Relaxed structures from a DFT study of an adlayer of iPr-amd on Cu(111)

They can include metastable forms and reference structures, such as a clean host or a free molecule. Learned potentials proposed many of the starting structures, and made any amorphous part.

A slab (C8Cu100H17N2), relaxed in rev-vdW-DF2 with the first 50 atoms held:
127
Lattice="12.7551 0 0 -6.3776 11.0463 0 0 0 27.5" pbc="T T F"
Cu 1.275 0.736 6
Cu 3.826 0.736 6
Cu 6.378 0.736 6
Cu 8.929 0.736 6
Cu 11.48 0.736 6
Cu 0 2.946 6
Cu 2.551 2.946 6
Cu 5.102 2.946 6
Cu 7.653 2.946 6
Cu 10.204 2.946 6
Cu -1.276 5.155 6
Cu 1.275 5.155 6
Cu 3.826 5.155 6
Cu 6.378 5.155 6
Cu 8.929 5.155 6
Cu -2.551 7.364 6
Cu 0 7.364 6
Cu 2.551 7.364 6
Cu 5.102 7.364 6
Cu 7.653 7.364 6
Cu -3.827 9.573 6
Cu -1.276 9.573 6
Cu 1.275 9.573 6
Cu 3.826 9.573 6
Cu 6.378 9.573 6
Cu 0 0 8.083
Cu 2.551 0 8.083
Cu 5.102 0 8.083
Cu 7.653 0 8.083
Cu 10.204 0 8.083
Cu -1.276 2.209 8.083
Cu 1.276 2.209 8.083
Cu 3.826 2.209 8.083
Cu 6.378 2.209 8.083
Cu 8.929 2.209 8.083
Cu -2.551 4.418 8.083
Cu 0 4.418 8.083
Cu 2.551 4.418 8.083
Cu 5.102 4.418 8.083
Cu 7.653 4.418 8.083
Cu -3.827 6.628 8.083
Cu -1.276 6.628 8.083
Cu 1.275 6.628 8.083
Cu 3.826 6.628 8.083
Cu 6.378 6.628 8.083
Cu -5.102 8.837 8.083
Cu -2.551 8.837 8.083
Cu 0 8.837 8.083
Cu 2.551 8.837 8.083
Cu 5.102 8.837 8.083
Cu 5.095 1.484 10.141
Cu 7.642 1.484 10.133
Cu -1.273 3.676 10.142
Cu 1.275 3.679 10.148
Cu 3.817 3.681 10.149
Cu 6.36 3.692 10.146
Cu 8.91 3.686 10.13
Cu -2.554 5.882 10.144
Cu 0 5.891 10.15
Cu 7.638 5.894 10.139
Cu -3.831 8.085 10.123
Cu -1.273 8.098 10.148
Cu 3.827 8.104 10.149
Cu -2.538 10.321 10.124
Cu 0.006 10.315 10.146
Cu 2.555 10.307 10.14
Cu -0.003 1.453 10.207
Cu 2.514 1.455 10.195
Cu 10.222 1.461 10.165
Cu 2.55 5.892 10.151
Cu 5.098 5.903 10.15
Cu 1.274 8.099 10.151
Cu 6.371 8.147 10.198
Cu -5.115 10.315 10.182
Cu 5.114 10.326 10.213
Cu 10.157 3.003 12.148
Cu -3.74 9.524 12.094
Cu 3.848 0.74 12.195
Cu 6.361 0.744 12.213
Cu 8.863 0.732 12.157
Cu 2.545 2.944 12.222
Cu 0.003 2.974 12.199
Cu 5.089 2.954 12.217
Cu 7.623 2.959 12.201
Cu -1.275 5.158 12.212
Cu 1.277 5.157 12.217
Cu 3.822 5.158 12.214
Cu 6.362 5.163 12.216
Cu 8.908 5.169 12.211
Cu -2.533 7.337 12.203
Cu 0.004 7.358 12.218
Cu 2.547 7.359 12.217
Cu 5.097 7.376 12.221
Cu 7.653 7.35 12.188
Cu -1.244 9.568 12.205
Cu 1.269 9.566 12.214
Cu 3.796 9.56 12.206
Cu 11.415 0.772 12.307
Cu 1.305 0.705 12.364
Cu 6.394 9.589 12.386
H -3.951 9.536 13.972
H 9.969 2.179 14.108
N -5.681 10.637 14.149
N 11.543 0.891 14.274
C -4.57 9.91 14.826
C 12.537 0.282 14.893
H 7.145 8.006 14.853
H 9.061 0.095 14.981
C 10.515 1.708 14.959
H 2.989 0.671 15.083
H -0.895 3.394 15.24
C 7.766 8.616 15.53
C -3.574 10.77 15.614
C 9.446 0.869 15.665
H -2.616 10.232 15.677
C 11.033 2.899 15.772
H -4.09 8.032 15.781
H 10.22 3.634 15.875
H 8.603 1.516 15.953
C -0.064 0.399 16.392
H 7.198 8.77 16.458
H 9.812 0.367 16.573
H 0.563 1.272 16.628
H -3.893 10.998 16.638
H -1.384 2.635 16.782
H -5.968 10.566 16.828
H 11.724 0.538 16.877

A slab (C8Cu100H17N2), relaxed in rev-vdW-DF2 with the first 50 atoms held:
127
Lattice="12.7551 0 0 -6.3776 11.0463 0 0 0 27.5" pbc="T T F"
Cu 1.275 0.736 6
Cu 3.826 0.736 6
Cu 6.378 0.736 6
Cu 8.929 0.736 6
Cu 11.48 0.736 6
Cu 0 2.946 6
Cu 2.551 2.946 6
Cu 5.102 2.946 6
Cu 7.653 2.946 6
Cu 10.204 2.946 6
Cu -1.276 5.155 6
Cu 1.275 5.155 6
Cu 3.826 5.155 6
Cu 6.378 5.155 6
Cu 8.929 5.155 6
Cu -2.551 7.364 6
Cu 0 7.364 6
Cu 2.551 7.364 6
Cu 5.102 7.364 6
Cu 7.653 7.364 6
Cu -3.827 9.573 6
Cu -1.276 9.573 6
Cu 1.275 9.573 6
Cu 3.826 9.573 6
Cu 6.378 9.573 6
Cu 0 0 8.083
Cu 2.551 0 8.083
Cu 5.102 0 8.083
Cu 7.653 0 8.083
Cu 10.204 0 8.083
Cu -1.276 2.209 8.083
Cu 1.276 2.209 8.083
Cu 3.826 2.209 8.083
Cu 6.378 2.209 8.083
Cu 8.929 2.209 8.083
Cu -2.551 4.418 8.083
Cu 0 4.418 8.083
Cu 2.551 4.418 8.083
Cu 5.102 4.418 8.083
Cu 7.653 4.418 8.083
Cu -3.827 6.628 8.083
Cu -1.276 6.628 8.083
Cu 1.275 6.628 8.083
Cu 3.826 6.628 8.083
Cu 6.378 6.628 8.083
Cu -5.102 8.837 8.083
Cu -2.551 8.837 8.083
Cu 0 8.837 8.083
Cu 2.551 8.837 8.083
Cu 5.102 8.837 8.083
Cu 5.091 1.485 10.139
Cu 7.639 1.487 10.129
Cu -1.272 3.681 10.141
Cu 1.272 3.679 10.15
Cu 6.361 3.692 10.146
Cu 8.914 3.685 10.135
Cu -2.553 5.883 10.146
Cu 5.098 5.899 10.149
Cu 7.64 5.891 10.142
Cu -3.83 8.084 10.124
Cu -1.272 8.1 10.148
Cu 1.276 8.1 10.149
Cu 3.829 8.101 10.148
Cu -2.539 10.321 10.122
Cu 0.006 10.317 10.144
Cu 2.558 10.31 10.142
Cu -0.009 1.454 10.214
Cu 2.506 1.455 10.198
Cu 10.223 1.463 10.166
Cu 3.814 3.679 10.15
Cu 0 5.892 10.151
Cu 2.55 5.891 10.15
Cu 6.375 8.139 10.195
Cu -5.112 10.318 10.181
Cu 5.119 10.322 10.206
Cu 8.852 0.75 12.145
Cu -3.74 9.524 12.096
Cu 3.837 0.744 12.185
Cu 6.353 0.747 12.21
Cu 2.537 2.945 12.221
Cu -0.006 2.979 12.208
Cu 5.087 2.955 12.216
Cu 7.627 2.964 12.201
Cu 10.177 3.002 12.163
Cu -1.273 5.164 12.215
Cu 1.278 5.161 12.217
Cu 3.821 5.157 12.214
Cu 6.364 5.161 12.217
Cu 8.915 5.164 12.213
Cu -2.531 7.34 12.205
Cu 7.662 7.343 12.197
Cu 0.007 7.363 12.219
Cu 2.551 7.361 12.217
Cu 5.102 7.369 12.222
Cu -1.243 9.571 12.202
Cu 1.273 9.57 12.21
Cu 3.806 9.553 12.196
Cu 11.413 0.771 12.31
Cu 1.262 0.719 12.386
Cu 6.427 9.559 12.36
H -3.807 9.797 13.972
H 9.425 1.198 14.101
N -5.67 10.656 14.147
N 11.353 0.547 14.272
C -4.463 10.1 14.826
C 12.387 0.007 14.889
H 2.959 0.954 14.881
C 10.106 0.963 14.953
H 10.686 3.052 15.033
H 7.403 8.128 15.057
H 3.017 9.963 15.17
C 2.769 0.098 15.55
C -4.654 8.788 15.596
C 10.236 2.295 15.695
H -3.684 8.269 15.652
C 2.986 10.914 15.727
H 8.306 0.159 15.821
H -2.636 10.699 15.813
H 9.237 2.652 15.989
C 5.974 10.82 16.382
H 2.319 0.487 16.473
H 10.853 2.231 16.604
H -5.017 8.92 16.623
H 5.575 9.814 16.585
H 3.373 10.741 16.739
H -5.791 10.883 16.833
H 11.706 0.499 16.88

A slab (C8Cu100H17N2), relaxed in rev-vdW-DF2 with the first 50 atoms held:
127
Lattice="12.7551 0 0 -6.3776 11.0463 0 0 0 27.5" pbc="T T F"
Cu 1.275 0.736 6
Cu 3.826 0.736 6
Cu 6.378 0.736 6
Cu 8.929 0.736 6
Cu 11.48 0.736 6
Cu 0 2.946 6
Cu 2.551 2.946 6
Cu 5.102 2.946 6
Cu 7.653 2.946 6
Cu 10.204 2.946 6
Cu -1.276 5.155 6
Cu 1.275 5.155 6
Cu 3.826 5.155 6
Cu 6.378 5.155 6
Cu 8.929 5.155 6
Cu -2.551 7.364 6
Cu 0 7.364 6
Cu 2.551 7.364 6
Cu 5.102 7.364 6
Cu 7.653 7.364 6
Cu -3.827 9.573 6
Cu -1.276 9.573 6
Cu 1.275 9.573 6
Cu 3.826 9.573 6
Cu 6.378 9.573 6
Cu 0 0 8.083
Cu 2.551 0 8.083
Cu 5.102 0 8.083
Cu 7.653 0 8.083
Cu 10.204 0 8.083
Cu -1.276 2.209 8.083
Cu 1.276 2.209 8.083
Cu 3.826 2.209 8.083
Cu 6.378 2.209 8.083
Cu 8.929 2.209 8.083
Cu -2.551 4.418 8.083
Cu 0 4.418 8.083
Cu 2.551 4.418 8.083
Cu 5.102 4.418 8.083
Cu 7.653 4.418 8.083
Cu -3.827 6.628 8.083
Cu -1.276 6.628 8.083
Cu 1.275 6.628 8.083
Cu 3.826 6.628 8.083
Cu 6.378 6.628 8.083
Cu -5.102 8.837 8.083
Cu -2.551 8.837 8.083
Cu 0 8.837 8.083
Cu 2.551 8.837 8.083
Cu 5.102 8.837 8.083
Cu 2.547 1.476 10.15
Cu 5.102 1.473 10.146
Cu 7.656 1.471 10.134
Cu 10.2 1.476 10.143
Cu -1.278 3.689 10.146
Cu 3.822 3.685 10.15
Cu 6.375 3.687 10.141
Cu -0.007 5.89 10.147
Cu 5.096 5.899 10.141
Cu 1.27 8.102 10.144
Cu -5.112 10.312 10.141
Cu -2.557 10.31 10.141
Cu 0.003 10.308 10.134
Cu 2.553 10.309 10.144
Cu -0.005 1.475 10.151
Cu 1.276 3.682 10.151
Cu 8.931 3.715 10.182
Cu -2.564 5.899 10.205
Cu 2.547 5.894 10.151
Cu 7.673 5.886 10.18
Cu -3.812 8.086 10.18
Cu -1.303 8.082 10.183
Cu 3.823 8.105 10.15
Cu 6.381 8.098 10.15
Cu 5.096 10.311 10.15
Cu 1.268 0.743 12.216
Cu 3.82 0.749 12.209
Cu 6.375 0.738 12.211
Cu 8.926 0.732 12.206
Cu 11.476 0.733 12.216
Cu 0.009 2.939 12.219
Cu 2.549 2.947 12.219
Cu 5.088 2.945 12.209
Cu 7.625 2.911 12.162
Cu 10.224 2.924 12.188
Cu -1.24 5.134 12.208
Cu 1.285 5.151 12.219
Cu 3.818 5.159 12.216
Cu 6.34 5.16 12.181
Cu 0.028 7.358 12.189
Cu 2.551 7.369 12.216
Cu 5.086 7.373 12.217
Cu 7.615 7.387 12.208
Cu -3.85 9.604 12.18
Cu -1.26 9.615 12.163
Cu 1.277 9.578 12.206
Cu 3.819 9.578 12.22
Cu 6.362 9.583 12.216
Cu 8.927 5.153 12.347
Cu -2.551 7.366 12.347
H 7.877 3.55 14.108
H -1.716 9.091 14.108
N 8.932 5.288 14.312
N -2.674 7.298 14.312
H 10.074 2.936 14.982
C 8.27 4.141 14.973
C -3.289 6.316 14.981
H -0.07 7.516 14.993
C -2.027 8.453 14.973
H 6.392 5.203 15.24
H -3.899 9.528 15.228
C 9.239 3.176 15.661
C -0.705 8.114 15.668
C 7.009 4.468 15.781
C -2.956 9.372 15.775
H 8.717 2.236 15.898
H 6.411 3.551 15.897
H -0.164 9.044 15.902
H -2.473 10.354 15.893
C -3.433 6.398 16.487
H 9.666 3.567 16.595
H -0.827 7.552 16.604
H 8.388 6.926 16.735
H 7.217 4.859 16.785
H -3.193 8.995 16.778
H 9.279 5.409 16.944
H -2.608 6.944 16.944

A slab (C8Cu100H17N2), relaxed in rev-vdW-DF2 with the first 50 atoms held:
127
Lattice="12.7551 0 0 -6.3776 11.0463 0 0 0 27.5" pbc="T T F"
Cu 1.275 0.736 6
Cu 3.826 0.736 6
Cu 6.378 0.736 6
Cu 8.929 0.736 6
Cu 11.48 0.736 6
Cu 0 2.946 6
Cu 2.551 2.946 6
Cu 5.102 2.946 6
Cu 7.653 2.946 6
Cu 10.204 2.946 6
Cu -1.276 5.155 6
Cu 1.275 5.155 6
Cu 3.826 5.155 6
Cu 6.378 5.155 6
Cu 8.929 5.155 6
Cu -2.551 7.364 6
Cu 0 7.364 6
Cu 2.551 7.364 6
Cu 5.102 7.364 6
Cu 7.653 7.364 6
Cu -3.827 9.573 6
Cu -1.276 9.573 6
Cu 1.275 9.573 6
Cu 3.826 9.573 6
Cu 6.378 9.573 6
Cu 0 0 8.083
Cu 2.551 0 8.083
Cu 5.102 0 8.083
Cu 7.653 0 8.083
Cu 10.204 0 8.083
Cu -1.276 2.209 8.083
Cu 1.276 2.209 8.083
Cu 3.826 2.209 8.083
Cu 6.378 2.209 8.083
Cu 8.929 2.209 8.083
Cu -2.551 4.418 8.083
Cu 0 4.418 8.083
Cu 2.551 4.418 8.083
Cu 5.102 4.418 8.083
Cu 7.653 4.418 8.083
Cu -3.827 6.628 8.083
Cu -1.276 6.628 8.083
Cu 1.275 6.628 8.083
Cu 3.826 6.628 8.083
Cu 6.378 6.628 8.083
Cu -5.102 8.837 8.083
Cu -2.551 8.837 8.083
Cu 0 8.837 8.083
Cu 2.551 8.837 8.083
Cu 5.102 8.837 8.083
Cu 0.003 1.472 10.144
Cu 2.552 1.471 10.147
Cu 5.104 1.478 10.148
Cu 10.199 1.454 10.116
Cu -1.261 3.696 10.116
Cu 1.283 3.689 10.141
Cu 3.833 3.681 10.14
Cu -0.01 5.904 10.137
Cu 2.545 5.9 10.133
Cu -3.829 8.097 10.149
Cu 1.256 8.11 10.142
Cu 3.814 8.101 10.13
Cu 6.382 8.095 10.141
Cu -5.098 10.312 10.145
Cu -0.006 10.321 10.149
Cu 2.533 10.312 10.134
Cu 5.101 10.3 10.139
Cu 7.645 1.52 10.194
Cu 6.393 3.706 10.239
Cu 8.913 3.691 10.177
Cu -2.595 5.873 10.197
Cu 5.129 5.875 10.185
Cu 7.64 5.868 10.235
Cu -1.288 8.098 10.15
Cu -2.551 10.31 10.15
Cu 10.289 2.898 12.069
Cu 1.282 0.734 12.217
Cu 3.824 0.733 12.216
Cu 6.371 0.745 12.219
Cu 8.929 0.72 12.181
Cu 11.499 0.712 12.195
Cu 0.03 2.943 12.198
Cu 2.543 2.936 12.201
Cu 5.077 2.931 12.207
Cu -1.264 5.162 12.188
Cu 1.252 5.163 12.201
Cu 3.767 5.154 12.161
Cu -2.563 7.36 12.223
Cu -0.016 7.373 12.215
Cu 2.518 7.379 12.185
Cu 5.068 7.416 12.152
Cu 7.658 7.395 12.208
Cu -3.823 9.578 12.216
Cu -1.282 9.575 12.214
Cu 1.259 9.58 12.213
Cu 3.806 9.592 12.191
Cu 6.384 9.587 12.197
Cu 7.677 2.951 12.38
Cu 8.927 5.126 12.384
Cu 6.29 5.218 12.445
H 10.234 3.053 13.91
N 8.385 3.933 14.165
H 4.656 7.417 14.179
H 3.604 5.061 14.348
N 6.424 5.159 14.45
H 8.689 1.3 14.753
C 9.577 3.283 14.786
C 7.424 4.463 14.973
H -2.118 5.155 15.046
C 5.208 7.229 15.124
H 6.163 7.772 15.082
C 4.104 4.96 15.332
C 9.353 1.896 15.402
C 5.418 5.738 15.363
H 10.321 1.372 15.457
H 4.264 3.886 15.508
C -2.288 4.221 15.606
H -1.31 3.742 15.763
H 4.586 7.659 15.924
H 3.404 5.348 16.088
H 8.922 1.899 16.412
H 5.797 5.672 16.391
C 7.472 4.245 16.475
H 10.06 4.482 16.593
H 8.265 3.569 16.773
H 6.521 3.818 16.825
H 7.63 5.198 17.003

A slab (C8Cu100H17N2), relaxed in rev-vdW-DF2 with the first 50 atoms held:
127
Lattice="12.7551 0 0 -6.3776 11.0463 0 0 0 27.5" pbc="T T F"
Cu 1.275 0.736 6
Cu 3.826 0.736 6
Cu 6.378 0.736 6
Cu 8.929 0.736 6
Cu 11.48 0.736 6
Cu 0 2.946 6
Cu 2.551 2.946 6
Cu 5.102 2.946 6
Cu 7.653 2.946 6
Cu 10.204 2.946 6
Cu -1.276 5.155 6
Cu 1.275 5.155 6
Cu 3.826 5.155 6
Cu 6.378 5.155 6
Cu 8.929 5.155 6
Cu -2.551 7.364 6
Cu 0 7.364 6
Cu 2.551 7.364 6
Cu 5.102 7.364 6
Cu 7.653 7.364 6
Cu -3.827 9.573 6
Cu -1.276 9.573 6
Cu 1.275 9.573 6
Cu 3.826 9.573 6
Cu 6.378 9.573 6
Cu 0 0 8.083
Cu 2.551 0 8.083
Cu 5.102 0 8.083
Cu 7.653 0 8.083
Cu 10.204 0 8.083
Cu -1.276 2.209 8.083
Cu 1.276 2.209 8.083
Cu 3.826 2.209 8.083
Cu 6.378 2.209 8.083
Cu 8.929 2.209 8.083
Cu -2.551 4.418 8.083
Cu 0 4.418 8.083
Cu 2.551 4.418 8.083
Cu 5.102 4.418 8.083
Cu 7.653 4.418 8.083
Cu -3.827 6.628 8.083
Cu -1.276 6.628 8.083
Cu 1.275 6.628 8.083
Cu 3.826 6.628 8.083
Cu 6.378 6.628 8.083
Cu -5.102 8.837 8.083
Cu -2.551 8.837 8.083
Cu 0 8.837 8.083
Cu 2.551 8.837 8.083
Cu 5.102 8.837 8.083
Cu 2.552 1.479 10.148
Cu -2.546 5.882 10.135
Cu -0.003 5.876 10.143
Cu 2.539 5.882 10.136
Cu 5.08 5.904 10.116
Cu 7.668 5.901 10.115
Cu -3.82 8.109 10.139
Cu -1.274 8.098 10.131
Cu 1.266 8.097 10.13
Cu 3.815 8.111 10.139
Cu 6.376 8.111 10.144
Cu -5.106 10.319 10.147
Cu -2.553 10.322 10.137
Cu 2.546 10.323 10.142
Cu 5.102 10.318 10.148
Cu -0.003 1.478 10.152
Cu 5.127 1.48 10.233
Cu 7.627 1.477 10.23
Cu 10.197 1.477 10.15
Cu -1.288 3.676 10.151
Cu 1.279 3.677 10.152
Cu 3.861 3.661 10.192
Cu 6.375 3.668 10.177
Cu 8.887 3.658 10.196
Cu -0.004 10.346 10.182
Cu 6.37 5.265 12.072
Cu 1.267 0.749 12.217
Cu 3.797 0.735 12.202
Cu 8.952 0.734 12.213
Cu 11.479 0.748 12.221
Cu 2.551 2.95 12.225
Cu 10.188 2.948 12.226
Cu -0.007 2.951 12.217
Cu -1.283 5.149 12.215
Cu 1.267 5.15 12.217
Cu 3.807 5.178 12.184
Cu 8.937 5.176 12.18
Cu -0.011 7.34 12.183
Cu -2.562 7.354 12.199
Cu 2.55 7.352 12.193
Cu 5.085 7.406 12.195
Cu 7.66 7.405 12.194
Cu -1.313 9.535 12.156
Cu 1.299 9.531 12.153
Cu -3.844 9.583 12.2
Cu 3.835 9.583 12.203
Cu 6.373 9.592 12.218
Cu 6.384 0.64 12.433
Cu 5.111 2.984 12.368
Cu 7.62 2.963 12.379
H 6.69 5.119 13.902
N 6.354 3.101 14.144
H 1.035 9.165 14.184
H -1.524 9.456 14.345
N 6.379 0.79 14.432
C 6.459 4.453 14.771
H 4.286 4.686 14.832
C 6.255 2.005 14.946
H 8.588 4.243 15.14
C 1.148 9.739 15.129
H 2.103 10.281 15.093
H 5.206 6.154 15.225
C -1.365 9.95 15.325
C 5.176 5.061 15.362
C -0.027 10.683 15.356
H -2.211 10.636 15.483
C 7.697 4.637 15.653
H 7.856 5.712 15.831
H 1.193 8.987 15.933
H -1.396 9.159 16.091
H 6.489 0.01 16.379
C 5.954 2.163 16.425
H 5.044 4.878 16.439
H 7.611 4.145 16.632
H 5.122 1.505 16.712
H 5.668 3.18 16.677
H 6.825 1.894 17.041

A slab (C16Cu100H34N4), relaxed in rev-vdW-DF2 with the first 50 atoms held:
154
Lattice="12.7551 0 0 -6.3776 11.0463 0 0 0 27.5" pbc="T T F"
Cu 1.275 0.736 6
Cu 3.826 0.736 6
Cu 6.378 0.736 6
Cu 8.929 0.736 6
Cu 11.48 0.736 6
Cu 0 2.946 6
Cu 2.551 2.946 6
Cu 5.102 2.946 6
Cu 7.653 2.946 6
Cu 10.204 2.946 6
Cu -1.276 5.155 6
Cu 1.275 5.155 6
Cu 3.826 5.155 6
Cu 6.378 5.155 6
Cu 8.929 5.155 6
Cu -2.551 7.364 6
Cu 0 7.364 6
Cu 2.551 7.364 6
Cu 5.102 7.364 6
Cu 7.653 7.364 6
Cu -3.827 9.573 6
Cu -1.276 9.573 6
Cu 1.275 9.573 6
Cu 3.826 9.573 6
Cu 6.378 9.573 6
Cu 0 0 8.083
Cu 2.551 0 8.083
Cu 5.102 0 8.083
Cu 7.653 0 8.083
Cu 10.204 0 8.083
Cu -1.276 2.209 8.083
Cu 1.276 2.209 8.083
Cu 3.826 2.209 8.083
Cu 6.378 2.209 8.083
Cu 8.929 2.209 8.083
Cu -2.551 4.418 8.083
Cu 0 4.418 8.083
Cu 2.551 4.418 8.083
Cu 5.102 4.418 8.083
Cu 7.653 4.418 8.083
Cu -3.827 6.628 8.083
Cu -1.276 6.628 8.083
Cu 1.275 6.628 8.083
Cu 3.826 6.628 8.083
Cu 6.378 6.628 8.083
Cu -5.102 8.837 8.083
Cu -2.551 8.837 8.083
Cu 0 8.837 8.083
Cu 2.551 8.837 8.083
Cu 5.102 8.837 8.083
Cu 2.539 1.475 10.14
Cu 5.1 1.478 10.143
Cu 7.654 1.485 10.128
Cu 3.817 3.686 10.14
Cu 6.373 3.69 10.139
Cu -0.011 5.89 10.14
Cu 2.546 5.889 10.135
Cu 5.096 5.896 10.131
Cu 1.27 8.103 10.14
Cu 3.823 8.099 10.13
Cu 6.376 8.1 10.14
Cu -5.115 10.32 10.131
Cu -2.554 10.312 10.134
Cu 0.004 10.316 10.129
Cu 2.548 10.318 10.135
Cu -0.024 1.482 10.207
Cu 10.218 1.473 10.177
Cu -1.265 3.673 10.184
Cu 1.242 3.662 10.187
Cu 8.933 3.723 10.189
Cu -2.571 5.905 10.206
Cu 7.67 5.888 10.179
Cu -3.816 8.089 10.174
Cu -1.304 8.086 10.18
Cu 5.095 10.342 10.174
Cu 1.303 0.725 12.201
Cu 8.889 0.741 12.184
Cu 3.832 0.75 12.206
Cu 6.371 0.752 12.213
Cu 2.576 2.941 12.183
Cu 7.62 2.934 12.174
Cu 5.092 2.951 12.212
Cu 10.175 2.956 12.2
Cu -1.252 5.162 12.19
Cu 1.294 5.181 12.177
Cu 3.818 5.16 12.209
Cu 6.332 5.162 12.173
Cu 0.023 7.368 12.192
Cu 2.545 7.361 12.215
Cu 5.083 7.364 12.202
Cu 7.611 7.383 12.205
Cu 3.785 9.534 12.153
Cu -3.842 9.603 12.167
Cu -1.251 9.627 12.151
Cu 1.266 9.578 12.202
Cu 6.383 9.561 12.175
Cu 11.453 0.719 12.351
Cu -0.013 2.921 12.378
Cu 8.926 5.192 12.38
Cu -2.542 7.397 12.352
H -1.807 9.27 14.074
H 4.257 9.949 14.085
H 7.654 3.817 14.164
H 1.159 4.366 14.17
N 11.589 0.693 14.323
N 0.026 2.678 14.348
N 8.807 5.493 14.342
N -2.747 7.473 14.318
H 8.973 0.394 15.019
C -0.516 1.644 15.003
C 0.753 3.774 15.024
C 8.047 4.418 15.018
C -3.421 6.537 14.994
C -2.142 8.665 14.952
C 4.576 10.565 14.961
H 9.734 3.061 15.129
H -0.953 5.112 15.075
H -0.151 7.82 15.068
H 6.434 9.455 15.14
H -4.023 9.746 15.077
H 2.574 2.606 15.239
H 6.241 5.619 15.181
C -0.84 8.391 15.71
C -3.107 9.613 15.675
C 5.514 9.62 15.723
C 3.259 10.864 15.683
C 2.009 3.365 15.805
C 8.929 3.43 15.786
C -0.158 4.764 15.755
C 6.778 4.853 15.764
H 5.016 8.644 15.839
H -2.629 10.601 15.771
H 6.109 3.984 15.864
H 2.66 4.247 15.918
H 2.753 9.915 15.923
H -0.355 9.349 15.957
H 8.322 2.566 16.098
H 0.431 5.641 16.065
C -0.354 1.522 16.505
C -3.62 6.683 16.49
H 9.76 0.382 16.618
H -0.98 7.831 16.646
H 0.566 0.962 16.731
H 9.394 3.858 16.686
H -0.638 4.346 16.653
H 8.212 7.251 16.686
H -3.391 9.278 16.683
H 5.791 9.977 16.724
H 1.802 2.973 16.809
H 6.967 5.246 16.771
H 11.563 0.989 16.957
H -0.278 2.499 16.985
H 9.043 5.715 16.984
H -2.79 7.22 16.953

A slab (C16Cu100H34N4), relaxed in rev-vdW-DF2 with the first 50 atoms held:
154
Lattice="12.7551 0 0 -6.3776 11.0463 0 0 0 27.5" pbc="T T F"
Cu 1.275 0.736 6
Cu 3.826 0.736 6
Cu 6.378 0.736 6
Cu 8.929 0.736 6
Cu 11.48 0.736 6
Cu 0 2.946 6
Cu 2.551 2.946 6
Cu 5.102 2.946 6
Cu 7.653 2.946 6
Cu 10.204 2.946 6
Cu -1.276 5.155 6
Cu 1.275 5.155 6
Cu 3.826 5.155 6
Cu 6.378 5.155 6
Cu 8.929 5.155 6
Cu -2.551 7.364 6
Cu 0 7.364 6
Cu 2.551 7.364 6
Cu 5.102 7.364 6
Cu 7.653 7.364 6
Cu -3.827 9.573 6
Cu -1.276 9.573 6
Cu 1.275 9.573 6
Cu 3.826 9.573 6
Cu 6.378 9.573 6
Cu 0 0 8.083
Cu 2.551 0 8.083
Cu 5.102 0 8.083
Cu 7.653 0 8.083
Cu 10.204 0 8.083
Cu -1.276 2.209 8.083
Cu 1.276 2.209 8.083
Cu 3.826 2.209 8.083
Cu 6.378 2.209 8.083
Cu 8.929 2.209 8.083
Cu -2.551 4.418 8.083
Cu 0 4.418 8.083
Cu 2.551 4.418 8.083
Cu 5.102 4.418 8.083
Cu 7.653 4.418 8.083
Cu -3.827 6.628 8.083
Cu -1.276 6.628 8.083
Cu 1.275 6.628 8.083
Cu 3.826 6.628 8.083
Cu 6.378 6.628 8.083
Cu -5.102 8.837 8.083
Cu -2.551 8.837 8.083
Cu 0 8.837 8.083
Cu 2.551 8.837 8.083
Cu 5.102 8.837 8.083
Cu 2.542 1.472 10.138
Cu 5.103 1.476 10.142
Cu 7.656 1.481 10.128
Cu 3.822 3.686 10.137
Cu 6.377 3.688 10.141
Cu -0.011 5.888 10.14
Cu 2.548 5.888 10.134
Cu 5.1 5.894 10.131
Cu 1.27 8.101 10.141
Cu 3.824 8.096 10.13
Cu 6.379 8.098 10.139
Cu -5.112 10.319 10.131
Cu -2.551 10.31 10.135
Cu 0.004 10.313 10.131
Cu 2.548 10.314 10.135
Cu -0.021 1.48 10.205
Cu 10.22 1.468 10.178
Cu -1.261 3.67 10.186
Cu 1.245 3.661 10.184
Cu 8.936 3.718 10.187
Cu -2.569 5.901 10.209
Cu 7.674 5.885 10.181
Cu -3.813 8.086 10.175
Cu -1.304 8.083 10.184
Cu 5.096 10.339 10.172
Cu 1.31 0.724 12.198
Cu 3.838 0.746 12.204
Cu 6.375 0.746 12.214
Cu 8.894 0.734 12.187
Cu 2.587 2.938 12.172
Cu 5.099 2.948 12.21
Cu 7.625 2.926 12.174
Cu 10.185 2.946 12.197
Cu -1.247 5.153 12.195
Cu 1.296 5.176 12.175
Cu 3.823 5.159 12.205
Cu 6.34 5.16 12.18
Cu 0.023 7.361 12.194
Cu 2.547 7.357 12.215
Cu 5.086 7.361 12.199
Cu 7.616 7.382 12.205
Cu 3.787 9.531 12.152
Cu -3.835 9.6 12.17
Cu -1.25 9.62 12.157
Cu 1.267 9.573 12.204
Cu 6.389 9.558 12.17
Cu 11.458 0.713 12.353
Cu -0.004 2.915 12.382
Cu 8.924 5.183 12.382
Cu -2.549 7.389 12.359
H -1.652 9.146 14.105
H 4.303 9.913 14.082
H 7.929 3.612 14.183
H 1.33 4.25 14.154
N 11.66 0.643 14.321
N 0.137 2.604 14.341
N -2.688 7.4 14.333
N 8.91 5.395 14.357
H -3.883 9.786 14.831
H 6.269 5.279 14.902
C -0.405 1.569 14.996
C 0.925 3.661 15.011
C 8.197 4.287 15.031
C -3.282 6.414 15.016
C -2.08 8.588 14.973
C 4.655 10.511 14.958
H 9.063 0.356 15.085
H -0.728 5.054 15.118
H 6.516 9.394 15.079
H 2.701 2.416 15.179
H -0.153 7.661 15.319
H 9.986 3.119 15.408
C 6.838 4.674 15.628
C -3.086 9.582 15.566
C 5.605 9.546 15.679
C 3.363 10.811 15.722
C 2.185 3.2 15.757
H 6.256 3.762 15.832
H 2.877 4.053 15.847
C 0.068 4.672 15.777
H 5.109 8.566 15.777
H -2.575 10.536 15.774
C 9.06 3.401 15.934
C -0.855 8.321 15.852
H -0.338 9.275 16.041
H 2.856 9.864 15.965
H 0.694 5.524 16.087
H 8.506 2.478 16.16
C -0.202 1.42 16.491
C -3.261 6.425 16.532
H -3.561 9.244 16.498
H 6.905 5.245 16.566
H 9.897 0.316 16.661
H 0.715 0.843 16.684
H -0.404 4.255 16.679
H 5.897 9.876 16.685
H 1.991 2.821 16.769
H -1.093 7.868 16.824
H 9.329 3.87 16.89
H -2.361 5.902 16.887
H -3.233 7.441 16.93
H 11.719 0.893 16.957
H -0.098 2.388 16.984
H 8.625 5.921 16.956
